Relaxed structures from a DFT study of one Mo atom on free-standing monolayer 1H-MoS2 with two S vacancies, one in each face and as close as they can be, at 2% biaxial tension

They can include metastable forms and reference structures, such as a clean host or a free molecule. Learned potentials proposed many of the starting structures, and made any amorphous part.

A slab (Mo28S52), relaxed in r2SCAN+rVV10:
80
Lattice="14.5613 8.407 0 -14.5613 8.407 0 0 0 17" pbc="T T F"
S -11.177 8.295 6.874
S 11.218 8.298 6.872
S -1.594 2.75 7.009
S 1.629 2.745 7.015
S -6.425 5.585 6.996
S -3.2 5.569 7.023
S 3.236 5.565 7.026
S 6.461 5.584 6.998
S -7.994 8.371 6.975
S -4.784 8.39 7.013
S -1.579 8.388 7.04
S 1.617 8.386 7.041
S 4.821 8.388 7.014
S 8.032 8.371 6.973
S -9.675 11.195 6.986
S -6.431 11.189 6.999
S -3.178 11.227 7.029
S 0.019 11.243 7.046
S 3.216 11.225 7.03
S 6.467 11.188 6.999
S 9.71 11.196 6.983
S -4.855 13.976 7.004
S 4.894 13.974 7.005
S 0.018 5.548 7.053
S -1.545 14.134 7.067
S 1.586 14.133 7.067
Mo -3.233 3.684 8.544
Mo 3.268 3.68 8.547
Mo -11.253 6.548 8.543
Mo -8.037 6.513 8.53
Mo -4.813 6.513 8.55
Mo 8.075 6.514 8.529
Mo 11.294 6.55 8.541
Mo -12.701 9.233 8.464
Mo 12.741 9.241 8.461
Mo -9.615 9.301 8.488
Mo -6.414 9.318 8.534
Mo 6.452 9.316 8.534
Mo 9.653 9.302 8.485
Mo -8.063 12.12 8.53
Mo -4.831 12.128 8.547
Mo 4.869 12.126 8.548
Mo 8.099 12.12 8.528
Mo 0.015 3.668 8.588
Mo -1.593 6.5 8.576
Mo 1.629 6.498 8.578
Mo 4.849 6.511 8.551
Mo -3.191 9.34 8.563
Mo 0.019 9.345 8.577
Mo 3.229 9.338 8.564
Mo -1.584 12.198 8.572
Mo 1.623 12.196 8.572
Mo 0.02 15.109 8.656
Mo 0.02 0.597 9.97
S 9.692 11.161 10.05
S -1.599 2.659 10.101
S 1.628 2.655 10.102
S 3.255 5.548 10.095
S -9.653 5.584 10.079
S -6.439 5.576 10.074
S -3.219 5.551 10.094
S 0.017 5.552 10.113
S 6.477 5.576 10.074
S -11.206 8.384 10.069
S -8.027 8.382 10.06
S -4.81 8.39 10.085
S -1.592 8.391 10.107
S 1.629 8.39 10.107
S 4.848 8.389 10.086
S 8.067 8.382 10.059
S 11.246 8.387 10.065
S -9.655 11.16 10.053
S -6.445 11.186 10.072
S -3.201 11.228 10.094
S 0.019 11.244 10.103
S 3.239 11.226 10.095
S 6.484 11.184 10.072
S -4.868 13.994 10.077
S -1.588 14.119 10.127
S 1.626 14.117 10.128

A slab (Mo28S52), relaxed in r2SCAN+rVV10:
80
Lattice="14.5613 8.407 0 -14.5613 8.407 0 0 0 17" pbc="T T F"
S -1.597 2.962 6.872
S 1.765 13.951 6.872
S -4.861 2.816 6.984
S 4.813 2.779 7.047
S -9.677 5.599 7.004
S -6.477 5.629 6.999
S 0.01 5.634 7.004
S 3.23 5.557 7.03
S 6.488 5.591 7.041
S -3.254 5.682 6.973
S -8.135 8.426 7.03
S -1.626 8.435 6.997
S 1.636 8.391 6.999
S 4.883 8.365 7.013
S 8.12 8.404 7.024
S 11.365 8.423 7.011
S -4.875 8.454 7.013
S -6.476 11.231 7.041
S -3.224 11.237 7.024
S 0.008 11.197 6.984
S 3.293 11.155 6.973
S 6.491 11.188 6.996
S -1.584 14.039 7.011
S 1.528 2.691 7.067
S 9.745 5.627 7.053
S -11.468 8.386 7.067
Mo -1.65 1.173 8.461
Mo -6.468 3.749 8.528
Mo -3.249 3.813 8.486
Mo -0.046 3.77 8.541
Mo -8.089 6.544 8.547
Mo 1.623 6.537 8.547
Mo -4.863 6.577 8.533
Mo -1.624 6.574 8.529
Mo 0.013 9.339 8.528
Mo 3.264 9.314 8.533
Mo 9.736 9.375 8.544
Mo 1.677 12.094 8.486
Mo 4.88 12.121 8.529
Mo -1.575 12.152 8.545
Mo 0.19 14.8 8.462
Mo 3.241 14.889 8.541
Mo 3.185 3.691 8.572
Mo 6.457 3.728 8.577
Mo 4.857 6.511 8.564
Mo 8.116 6.546 8.576
Mo 11.374 6.567 8.587
Mo -9.772 9.32 8.572
Mo 6.494 9.329 8.55
Mo -6.494 9.358 8.564
Mo -3.236 9.368 8.55
Mo -4.835 12.163 8.576
Mo 1.466 0.847 8.656
Mo 14.033 8.104 9.969
S 1.521 2.734 10.127
S -4.84 2.85 10.05
S 4.812 2.779 10.103
S -1.66 2.892 10.066
S -6.466 5.616 10.072
S -3.247 5.647 10.059
S -0.013 5.638 10.078
S 3.217 5.576 10.095
S 6.478 5.6 10.107
S 9.743 5.625 10.112
S -11.434 8.357 10.128
S -8.124 8.406 10.095
S -4.862 8.43 10.085
S -1.612 8.427 10.073
S 1.631 8.407 10.072
S 4.869 8.389 10.085
S 8.125 8.43 10.094
S 11.443 8.469 10.1
S -6.472 11.218 10.107
S -3.199 11.23 10.094
S 0.048 11.198 10.051
S 3.267 11.179 10.059
S 6.491 11.205 10.073
S 1.674 13.931 10.066
S 4.876 13.985 10.078
S -1.506 14.082 10.1

A slab (Mo28S52, net moment 2 μB), relaxed in r2SCAN+rVV10:
80
Lattice="14.5613 8.407 0 -14.5613 8.407 0 0 0 17" pbc="T T F"
S -11.206 8.303 6.872
S 11.191 8.305 6.873
S -1.62 2.756 7.01
S 1.603 2.754 7.011
S -6.452 5.593 6.997
S -3.226 5.575 7.024
S 3.21 5.574 7.024
S 6.436 5.593 6.997
S -8.022 8.379 6.974
S -4.811 8.397 7.013
S -1.606 8.395 7.041
S 1.59 8.394 7.041
S 4.795 8.397 7.014
S 8.006 8.379 6.974
S -9.701 11.203 6.984
S -6.457 11.197 6.999
S -3.205 11.234 7.03
S 3.189 11.233 7.03
S 6.441 11.196 6.999
S 9.684 11.203 6.984
S -0.008 11.251 7.047
S -4.881 13.984 7.005
S 4.866 13.982 7.004
S -0.008 5.556 7.052
S -1.573 14.14 7.067
S 1.558 14.14 7.067
Mo -3.259 3.691 8.545
Mo 3.242 3.689 8.544
Mo -8.064 6.521 8.529
Mo 8.049 6.522 8.529
Mo -11.281 6.556 8.541
Mo 11.267 6.557 8.542
Mo -12.729 9.243 8.461
Mo 12.715 9.247 8.461
Mo -9.643 9.309 8.486
Mo -6.442 9.325 8.534
Mo 6.426 9.324 8.534
Mo 9.628 9.309 8.487
Mo -8.089 12.128 8.528
Mo -4.857 12.135 8.548
Mo 4.842 12.134 8.548
Mo 8.073 12.128 8.529
Mo -0.01 3.676 8.587
Mo -4.84 6.521 8.55
Mo -1.619 6.508 8.576
Mo 1.603 6.507 8.577
Mo 4.823 6.52 8.55
Mo -3.218 9.347 8.564
Mo 3.202 9.346 8.564
Mo -0.008 9.352 8.578
Mo -1.611 12.205 8.572
Mo 1.596 12.204 8.572
Mo -0.007 15.116 8.656
Mo -0.007 0.604 9.97
S -1.622 2.666 10.101
S 1.604 2.664 10.1
S -9.681 5.593 10.078
S -6.466 5.584 10.074
S -3.245 5.558 10.094
S -0.008 5.559 10.112
S 3.229 5.556 10.094
S 6.45 5.584 10.074
S 9.666 5.594 10.078
S -11.235 8.393 10.066
S -8.056 8.39 10.059
S -4.838 8.397 10.085
S -1.619 8.398 10.107
S 1.602 8.397 10.107
S 4.822 8.397 10.086
S 8.04 8.39 10.06
S 11.22 8.394 10.066
S -9.682 11.168 10.051
S -6.473 11.193 10.072
S -3.228 11.235 10.095
S 3.212 11.234 10.095
S 6.457 11.193 10.072
S 9.666 11.169 10.051
S -0.008 11.251 10.103
S -1.615 14.125 10.128
S 1.6 14.125 10.128

A slab (Mo28S52, net moment 2 μB), relaxed in r2SCAN+rVV10:
80
Lattice="14.5613 8.407 0 -14.5613 8.407 0 0 0 17" pbc="T T F"
S -1.621 2.665 6.9
S 1.604 2.664 6.9
S -9.681 5.594 6.922
S -6.466 5.584 6.926
S -3.245 5.557 6.906
S -0.008 5.559 6.888
S 3.229 5.557 6.906
S 6.45 5.584 6.926
S 9.665 5.594 6.922
S -11.236 8.393 6.934
S -8.056 8.39 6.941
S -4.838 8.397 6.914
S -1.618 8.398 6.893
S 1.603 8.398 6.893
S 4.822 8.397 6.914
S 8.04 8.39 6.94
S 11.22 8.394 6.934
S -9.682 11.168 6.949
S -6.473 11.193 6.927
S -3.228 11.235 6.904
S 3.212 11.235 6.905
S 6.457 11.193 6.927
S 9.666 11.169 6.949
S -0.008 11.252 6.896
S -1.615 14.126 6.872
S 1.599 14.126 6.872
Mo -0.008 0.602 7.03
Mo -0.007 15.116 8.344
Mo -0.008 3.676 8.413
Mo -4.839 6.52 8.45
Mo -1.619 6.507 8.423
Mo 1.603 6.507 8.423
Mo 4.823 6.52 8.449
Mo -3.218 9.347 8.436
Mo 3.202 9.347 8.436
Mo -0.008 9.353 8.422
Mo -1.611 12.205 8.427
Mo 1.596 12.205 8.427
Mo -3.258 3.69 8.456
Mo 3.242 3.689 8.455
Mo -8.064 6.522 8.471
Mo 8.049 6.522 8.471
Mo -11.281 6.557 8.459
Mo 11.266 6.557 8.459
Mo -12.731 9.243 8.539
Mo 12.715 9.245 8.539
Mo -9.643 9.309 8.513
Mo -6.442 9.325 8.466
Mo 6.426 9.325 8.466
Mo 9.627 9.309 8.513
Mo -8.089 12.128 8.471
Mo -4.858 12.135 8.452
Mo 4.842 12.135 8.452
Mo 8.073 12.128 8.472
S -0.008 5.556 9.947
S -1.574 14.14 9.933
S 1.558 14.14 9.933
S -1.619 2.755 9.99
S 1.603 2.754 9.989
S -6.451 5.593 10.003
S -3.226 5.575 9.976
S 3.21 5.575 9.976
S 6.435 5.593 10.003
S -8.022 8.379 10.026
S -4.81 8.397 9.986
S -1.606 8.395 9.959
S 1.59 8.395 9.959
S 4.795 8.397 9.986
S 8.006 8.379 10.026
S -9.701 11.203 10.016
S -6.457 11.196 10.001
S -3.205 11.233 9.969
S 3.189 11.233 9.969
S 6.441 11.196 10.001
S 9.685 11.203 10.016
S -0.008 11.251 9.953
S -4.882 13.983 9.995
S 4.866 13.983 9.995
S -11.206 8.304 10.128
S 11.19 8.304 10.128
